Relaxed structures: Fm-3m Au(100) on I4/mmm Ca4As2O(001)

5 cells of Au(100) on 2 of Ca4As2O(001), with [031] along [1-10]; the film is strained by −1.5% and −1.5% in the plane and +2.2% along its normal. The learned potential PET-MAD placed the film on the substrate, for up to three pairs of terminations. DFT then relaxed up to 6 Å on each side of the interface, with the rest of the substrate held and the rest of the film rigid, and the same atoms of each slab alone.

The interface (As12Au30Ca24O6), relaxed in r2SCAN+rVV10:
72
Lattice="4.5304 4.5304 0 -4.5304 4.5304 0 0 0 48" pbc="T T F"
Ca 0.002 0.004 7.353
Ca 0.002 4.535 7.353
As 2.263 2.263 7.759
As 2.263 6.793 7.759
O -0.001 4.529 9.824
O 4.53 4.529 9.824
Ca -0.003 2.265 9.874
Ca -2.268 4.53 9.871
Ca 2.263 4.53 9.871
Ca -0.003 6.795 9.874
As -2.265 2.265 11.972
As 2.265 2.265 11.972
Ca 0 0 12.501
Ca 0 4.53 12.501
Ca -2.265 2.265 14.917
Ca 2.265 2.265 14.917
As 0 0 15.446
As 0 4.53 15.446
O -2.265 2.265 17.548
Ca 0 2.265 17.548
O 2.265 2.265 17.548
Ca -2.265 4.53 17.548
Ca 2.265 4.53 17.548
Ca 0 6.795 17.548
As 0 0 19.651
As 0 4.53 19.651
Ca -2.265 2.265 20.18
Ca 2.265 2.265 20.18
Ca 0 0 22.596
Ca 0 4.53 22.596
As -2.265 2.265 23.125
As 2.265 2.265 23.125
O -0.007 0.007 25.146
O 0.006 4.521 25.148
Ca -0.003 2.264 25.173
Ca -2.267 4.531 25.153
Ca 2.265 4.527 25.235
Ca 0.002 6.795 25.212
As -2.294 2.299 27.289
As -2.237 6.756 27.285
Ca 0.087 0.094 27.785
Ca -0.087 4.445 27.771
Au -2.791 3.037 29.833
Au -1.941 5.892 29.816
Au -0.107 2.211 30.162
Au 3.486 3.995 30.323
Au 0.839 4.929 30.377
Au -3.642 4.883 32.11
Au -1.06 4.034 32.177
Au 1.692 3.048 32.327
Au 2.665 5.856 32.33
Au -0.09 6.739 32.268
Au -2.805 3.115 34.342
Au -1.906 5.805 34.342
Au -0.088 2.187 34.356
Au 3.551 4.005 34.352
Au 0.805 4.911 34.357
Au 1.723 3.096 36.444
Au -0.995 4.002 36.444
Au -3.713 4.908 36.444
Au 2.629 5.814 36.444
Au -0.089 6.721 36.444
Au -0.093 2.182 38.56
Au -2.812 3.088 38.56
Au 3.531 3.994 38.56
Au 0.812 4.9 38.56
Au -1.906 5.806 38.56
Au 1.72 3.088 40.659
Au -0.998 3.994 40.659
Au -3.716 4.9 40.659
Au 2.627 5.806 40.659
Au -0.092 6.712 40.659

The strained slab of Fm-3m Au(100) alone (Au30), relaxed in r2SCAN+rVV10:
30
Lattice="4.5304 4.5304 0 -4.5304 4.5304 0 0 0 24" pbc="T T F"
Au -0.09 2.183 6.822
Au -2.808 3.089 6.822
Au 3.534 3.995 6.822
Au 0.817 4.901 6.822
Au -1.902 5.807 6.822
Au 1.722 3.09 8.882
Au -0.997 3.996 8.882
Au -3.715 4.902 8.882
Au 2.628 5.808 8.882
Au -0.091 6.714 8.882
Au -0.091 2.185 10.97
Au -2.809 3.091 10.97
Au 3.533 3.997 10.97
Au 0.815 4.903 10.97
Au -1.903 5.809 10.97
Au 1.72 3.091 13.053
Au -0.998 3.998 13.053
Au -3.716 4.904 13.053
Au 2.626 5.81 13.053
Au -0.092 6.716 13.053
Au -0.096 2.177 15.169
Au -2.815 3.083 15.169
Au 3.528 3.989 15.169
Au 0.81 4.895 15.169
Au -1.909 5.801 15.169
Au 1.718 3.083 17.268
Au -1.001 3.989 17.268
Au -3.719 4.895 17.268
Au 2.624 5.801 17.268
Au -0.095 6.707 17.268
